Relaxed structures from a DFT study of amorphous Cu80Al20; melt-quenched

They can include metastable forms, forms that only their symmetry keeps from distorting, and reference structures, such as a clean host or a free molecule. Many lattices were held, and may come from another functional. Learned potentials proposed many of the starting structures, and made any amorphous part.

A cell of the glass (28 Al and 112 Cu atoms), relaxed in PBEsol with its volume free:
140
Lattice="11.9353 0 0 0 11.9353 0 0 0 11.9353" pbc="T T T"
Cu 3.977 4.471 0.133
Cu -0.001 9.897 0.134
Al 0.903 1.985 0.196
Cu 10.268 2.096 0.241
Cu 5.859 1.383 0.312
Cu 3.384 2.146 0.267
Cu 0.565 6.056 0.291
Cu 9.87 6.121 0.285
Cu 2.413 9.937 0.317
Cu 9.568 10.073 0.373
Al 8.138 0.305 0.535
Cu 5.386 6.507 0.74
Al 4.718 9.519 1.014
Cu 7.166 10.031 0.953
Cu 8.781 4.043 1.209
Cu 1.754 3.962 1.264
Cu 11.225 4.121 1.256
Cu 6.143 4.152 1.348
Cu 1.469 11.9 1.337
Al 10.885 0.026 1.378
Cu 3.959 11.903 1.398
Cu 2.842 6.093 1.475
Cu 11.232 7.946 1.489
Cu 1.687 8.126 1.621
Cu 7.664 6.101 1.701
Cu 8.906 8.259 1.9
Cu 7.374 2.218 2.063
Cu 6.475 8.167 2.251
Cu 4.914 2.141 2.429
Al 6.183 0.009 2.48
Cu 0.142 2.081 2.49
Cu 0.315 10.048 2.545
Al 0.524 6.01 2.641
Cu 4.044 7.838 2.619
Al 2.548 1.943 2.708
Cu 9.703 2.253 2.659
Cu 3.872 4.327 2.692
Cu 9.966 5.907 2.662
Al 2.759 10.171 2.897
Cu 9.918 10.153 2.925
Cu 8.506 0.094 3.141
Cu 5.651 5.972 3.167
Cu 5.239 9.995 3.483
Cu 8.399 4.245 3.687
Cu 1.336 0.106 3.809
Cu 1.599 4.067 3.785
Cu 11.052 4.075 3.805
Cu 8.152 7.119 3.838
Cu 10.888 0.342 3.871
Cu 6.009 3.703 3.934
Al 10.555 7.938 3.941
Cu 4.08 0.275 4.049
Cu 7.762 9.624 4.039
Cu 1.175 8.277 4.061
Al 2.834 6.305 4.237
Al 7.53 1.965 4.484
Cu 5.918 7.879 4.649
Cu 3.726 2.932 4.69
Cu 3.56 8.759 4.795
Cu 0.429 2.195 4.914
Cu 11.515 10.065 4.911
Cu 0.403 6.033 5.04
Cu 6.648 11.635 5.005
Cu 9.875 2.345 5.112
Cu 9.745 5.712 5.242
Cu 4.643 5.16 5.328
Al 7.032 5.81 5.402
Cu 2.202 10.591 5.476
Al 9.299 11.683 5.62
Cu 2.454 1.225 5.761
Cu 5.407 1.698 5.946
Cu 8.947 7.983 6.007
Cu 2.2 4.403 6.128
Al 5.433 9.764 6.093
Cu 0.084 0.1 6.154
Cu 11.437 7.95 6.213
Al 11.639 4.043 6.299
Cu 1.973 7.748 6.326
Cu 6.69 3.693 6.4
Cu 4.355 7.276 6.492
Cu 4.139 11.688 6.5
Cu 7.822 10.044 6.738
Cu 7.982 1.579 6.845
Al 9.041 3.862 6.995
Cu 4.303 3.683 7.129
Cu 6.66 7.908 7.11
Cu 10.295 9.98 7.153
Al 0.783 9.811 7.269
Cu 10.444 1.728 7.353
Cu 0.924 2.001 7.498
Cu 0.846 6.027 7.529
Cu 8.149 6.067 7.518
Cu 10.456 6.183 7.541
Cu 3.338 9.537 7.567
Cu 6.386 11.884 7.552
Cu 5.742 5.596 7.77
Cu 3.506 1.712 7.986
Cu 3.309 5.714 8.09
Cu 2.056 11.745 8.054
Cu 8.87 11.654 8.341
Al 6.058 2.402 8.447
Cu 11.558 11.798 8.543
Al 1.598 4.015 8.628
Al 8.903 8.495 8.561
Cu 10.904 4.083 8.667
Cu 11.525 8.197 8.691
Al 6.234 9.754 8.843
Al 2.132 7.724 8.856
Cu 4.656 7.762 8.853
Cu 4.391 11.48 8.891
Cu 8.841 2.252 9.133
Cu 7.545 4.358 9.131
Cu 6.982 7.071 9.453
Cu 3.776 3.683 9.649
Al 11.34 1.981 9.733
Cu 1.19 10.062 9.734
Cu 9.279 6.299 9.762
Cu 10.454 10.112 9.814
Cu 7.069 0.615 9.926
Cu 1.939 1.892 9.867
Al 11.761 6.101 9.892
Cu 4.616 1.465 10.217
Al 3.631 9.607 10.166
Al 4.994 5.806 10.265
Cu 2.339 5.658 10.511
Cu 7.975 10.235 10.474
Cu 9.668 0.302 10.606
Cu 5.869 3.485 10.831
Al 9.717 4.1 10.807
Cu 0.241 0.018 10.947
Cu 0.445 3.962 10.883
Cu 2.827 11.878 10.949
Cu 1.141 8.022 11.042
Cu 10.578 8.071 11.014
Cu 5.826 8.533 11.025
Cu 5.488 11.105 11.167
Cu 7.422 5.362 11.348
Cu 7.933 2.512 11.405
Cu 3.5 7.613 11.596
Al 8.11 7.86 11.581

A cell of the glass (28 Al and 112 Cu atoms), relaxed in PBEsol with its volume free:
140
Lattice="11.9426 0 0 0 11.9426 0 0 0 11.9426" pbc="T T T"
Cu 8.552 3.406 0.137
Cu 3.195 5.494 0.093
Cu 3.222 2.498 0.155
Cu 11.222 3.894 0.201
Cu 7.243 5.455 0.155
Cu 5.012 9.799 0.244
Cu 0.242 9.371 0.319
Cu 9.781 9.677 0.284
Cu 2.624 9.55 0.495
Cu 0.487 5.885 0.83
Cu 8.631 7.468 0.879
Cu 6.356 11.689 1.08
Cu 1.486 3.728 1.389
Cu 9.539 5.114 1.625
Al 5.305 5.877 1.582
Cu 3.978 7.868 1.605
Al 3.777 11.567 1.689
Cu 7.938 1.55 1.854
Cu 6.777 3.732 1.918
Al 1.021 11.088 1.946
Al 10.173 0.126 2.016
Cu 5.185 1.81 1.957
Cu 10.104 2.686 2.015
Cu 3.888 3.939 2.142
Cu 1.219 8.106 2.139
Cu 6.582 8.128 2.127
Cu 8.177 10.326 2.064
Al 10.851 7.169 2.199
Cu 0.314 1.717 2.398
Cu 2.68 1.698 2.417
Al 2.425 5.949 2.442
Cu 10.921 9.684 2.504
Cu 7.597 5.915 2.689
Cu 5.399 10.114 2.726
Cu 11.536 4.558 2.888
Cu 3.065 9.637 3.006
Cu 8.884 8.258 3.22
Al 6.972 11.938 3.546
Cu 8.7 3.735 3.647
Cu 1.833 3.834 3.749
Cu 4.626 0.322 3.913
Cu 9.048 1.283 3.916
Cu 5.565 4.83 3.852
Cu 2.298 11.721 3.943
Cu 11.648 11.895 4.01
Cu 6.562 2.458 4.06
Al 4.977 7.918 4.106
Cu 9.704 5.964 4.238
Cu 0.514 6.443 4.161
Cu 0.858 9.659 4.19
Cu 9.424 10.683 4.152
Al 3.958 2.611 4.311
Cu 2.521 7.697 4.251
Cu 7.079 9.564 4.286
Cu 11.057 2.64 4.357
Cu 10.86 8.199 4.625
Cu 7.331 7.097 4.706
Cu 1.358 1.739 4.889
Al 3.219 5.442 5.09
Cu 0.385 4.477 5.586
Al 7.474 4.66 5.555
Al 2.957 9.845 5.64
Cu 5.343 10.719 5.63
Cu 7.872 11.597 5.804
Al 10.168 0.675 5.879
Al 8.74 8.948 5.904
Cu 11.057 10.198 5.941
Cu 8.174 2.258 6.007
Cu 9.886 4.09 5.971
Cu 5.485 6.143 5.959
Cu 3.443 0.486 6.133
Al 5.863 1.173 6.119
Cu 5.252 3.69 6.063
Cu 1.118 11.5 6.091
Cu 2.5 3.404 6.202
Cu 0.938 8.187 6.226
Al 11.03 6.414 6.448
Cu 3.582 7.572 6.409
Cu 6.15 8.453 6.366
Cu 11.782 2.433 6.744
Cu 8.538 6.506 6.772
Cu 1.516 6.02 7.252
Cu 3.81 5.113 7.632
Cu 1.786 1.459 7.677
Cu 10.303 8.476 7.722
Al 6.769 10.394 7.699
Cu 9.457 10.801 7.664
Cu 4.437 9.617 7.784
Al 11.562 0.201 7.908
Al 4.066 2.5 7.854
Cu 6.708 2.719 7.922
Cu 9.715 2.095 8.007
Cu 8.56 4.332 8.038
Cu 11.321 4.458 8.022
Cu 6.218 5.057 8.015
Cu 0.437 9.831 7.978
Cu 7.713 0.572 8.087
Cu 7.873 8.294 8.238
Al 2.486 11.115 8.22
Cu 4.868 0.134 8.255
Al 5.154 7.244 8.342
Cu 1.738 3.805 8.464
Cu 2.515 8.243 8.451
Cu 9.866 6.329 8.874
Al 0.214 7.594 9.071
Cu 0.01 2.304 9.462
Al 2.496 5.929 9.609
Cu 7.436 6.343 9.674
Cu 8.371 10.434 9.735
Cu 10.085 0.27 9.772
Cu 5.441 2.007 9.834
Cu 6.069 9.078 9.801
Cu 0.776 0.026 9.906
Cu 2.87 1.416 9.875
Cu 8.19 1.844 10.035
Al 9.926 3.676 9.977
Cu 3.789 3.794 9.963
Cu 10.889 9.791 9.953
Cu 7.01 3.967 10.134
Cu 3.908 10.596 10.13
Cu 11.861 5.47 10.243
Cu 1.544 9.671 10.208
Cu 5.11 5.777 10.337
Al 6.317 11.609 10.296
Al 8.882 8.144 10.442
Al 3.865 8.074 10.753
Cu 1.531 3.876 10.911
Cu 9.472 5.688 11.212
Cu 1.587 7.447 11.356
Cu 11.012 7.503 11.472
Cu 4.527 0.59 11.587
Cu 10.254 1.722 11.676
Cu 6.119 7.541 11.738
Cu 2.198 11.816 11.774
Al 8.558 11.897 11.821
Cu 0.764 1.787 11.871
Cu 6.637 1.9 11.865
Cu 5.248 3.863 11.939
Cu 7.373 9.633 11.86
Cu 11.406 11.566 11.871

A cell of the glass (28 Al and 112 Cu atoms), relaxed in PBEsol with its volume free:
140
Lattice="11.9428 0 0 0 11.9428 0 0 0 11.9428" pbc="T T T"
Cu 7.87 2.161 0.113
Cu 8.19 5.919 0.093
Cu 8.041 10.019 0.145
Cu 0.826 1.464 0.188
Cu 1.034 5.655 0.223
Cu 10.533 5.736 0.241
Cu 10.443 9.698 0.236
Cu 3.386 5.835 0.268
Cu 5.59 9.95 0.311
Cu 9.339 0.12 0.438
Cu 3.292 1.769 0.384
Al 3.238 9.786 0.424
Cu 0.852 9.477 0.585
Cu 5.568 1.99 1.207
Al 10.409 2.157 1.191
Cu 1.863 3.458 1.344
Cu 9.146 7.974 1.429
Al 6.713 4.148 1.464
Cu 9.082 4.069 1.452
Al 6.989 11.91 1.474
Cu 4.911 7.484 1.574
Al 11.529 11.601 1.57
Al 11.751 7.285 1.694
Cu 2.406 7.769 1.683
Cu 4.422 11.775 1.747
Cu 2.032 0.038 1.79
Cu 4.271 4.173 1.791
Cu 11.619 4.316 1.947
Cu 7.16 6.57 2.292
Al 6.857 9.261 2.259
Cu 9.181 10.401 2.325
Cu 7.876 2.079 2.543
Al 2.042 5.54 2.56
Cu 0.425 1.772 2.67
Cu 9.639 5.964 2.729
Cu 4.378 9.544 2.699
Cu 11.501 9.515 2.745
Al 3.341 2.095 2.909
Cu 1.959 9.838 2.904
Cu 9.97 0.73 3.259
Cu 5.701 0.796 3.624
Cu 5.753 3.223 3.692
Al 10.1 3.39 3.672
Cu 7.883 4.483 3.705
Cu 3.594 7.036 3.807
Cu 1.278 3.579 3.946
Cu 1.183 7.717 3.885
Cu 0.479 11.549 3.941
Cu 11.744 5.676 3.951
Al 10.318 7.906 4.009
Cu 5.807 7.999 4.032
Cu 7.829 11.676 3.961
Al 3.389 11.598 4.072
Cu 3.609 4.325 4.19
Cu 8.095 9.118 4.226
Al 5.692 5.614 4.417
Cu 7.916 6.758 4.682
Cu 5.751 10.36 4.746
Cu 10.065 10.522 4.654
Cu 7.797 2.269 4.9
Cu 3.411 9.302 4.904
Cu 11.351 1.838 4.954
Cu 1.785 1.356 5.102
Cu 4.2 1.953 5.267
Cu 0.155 9.382 5.299
Al 1.905 5.76 5.361
Al 9.756 5.516 5.457
Cu 9.215 0.588 5.89
Cu 11.879 4.148 5.91
Cu 6.466 0.46 6.012
Cu 11.672 7.036 6.108
Cu 4.467 7.506 6.135
Cu 1.924 10.891 6.14
Cu 2.422 3.547 6.231
Cu 7.499 4.425 6.175
Cu 9.482 8.379 6.201
Cu 8.033 10.446 6.225
Cu 4.911 4.109 6.338
Cu 6.866 8.236 6.305
Al 11.595 11.75 6.251
Cu 2.055 7.925 6.379
Cu 4.167 11.734 6.484
Al 9.77 2.999 6.6
Cu 0.244 2.056 7.246
Al 6.043 6.129 7.296
Cu 7.623 2.103 7.353
Cu 3.565 9.549 7.437
Al 5.906 10.21 7.374
Al 2.626 1.519 7.5
Cu 3.222 5.8 7.481
Cu 8.496 6.47 7.457
Cu 5.108 1.881 7.581
Cu 10.087 10.382 7.614
Cu 10.769 5.334 7.747
Al 0.63 9.31 7.75
Cu 10.04 0.914 8.166
Al 1.201 4.176 8.284
Cu 0.887 6.828 8.322
Cu 10.51 7.743 8.343
Cu 7.683 11.755 8.341
Al 8.202 8.887 8.383
Al 6.191 3.83 8.489
Cu 8.594 4.199 8.517
Cu 3.656 3.69 8.645
Cu 5.427 8.115 8.568
Cu 2.64 11.42 8.681
Cu 0.182 11.611 8.652
Cu 3.006 7.833 8.942
Cu 5.208 11.862 8.944
Cu 10.881 3.219 9.012
Cu 4.857 5.762 9.549
Cu 1.027 1.702 9.629
Cu 8.37 1.977 9.651
Cu 7.164 6.628 9.667
Cu 11.098 9.555 9.732
Cu 3.533 1.59 9.853
Cu 2.452 5.665 9.911
Al 9.555 6.02 9.875
Cu 11.892 5.377 10.008
Cu 1.57 9.674 10.046
Cu 6.611 9.817 9.977
Cu 4.105 9.937 9.988
Cu 9.324 11.081 10.048
Cu 5.964 1.985 10.108
Al 10.598 1.366 10.563
Cu 9.067 8.288 10.637
Cu 7.101 4.157 10.695
Cu 2.154 3.5 10.822
Cu 7.228 0.07 10.855
Cu 9.475 3.78 10.984
Cu 11.557 7.628 11.023
Cu 4.545 7.791 10.986
Cu 11.914 11.35 11.083
Cu 2.36 11.741 11.121
Al 4.574 3.719 11.208
Cu 2.07 7.691 11.222
Cu 4.831 0.098 11.338
Cu 11.789 3.523 11.516
Al 6.886 7.923 11.82
Cu 5.739 5.798 11.934
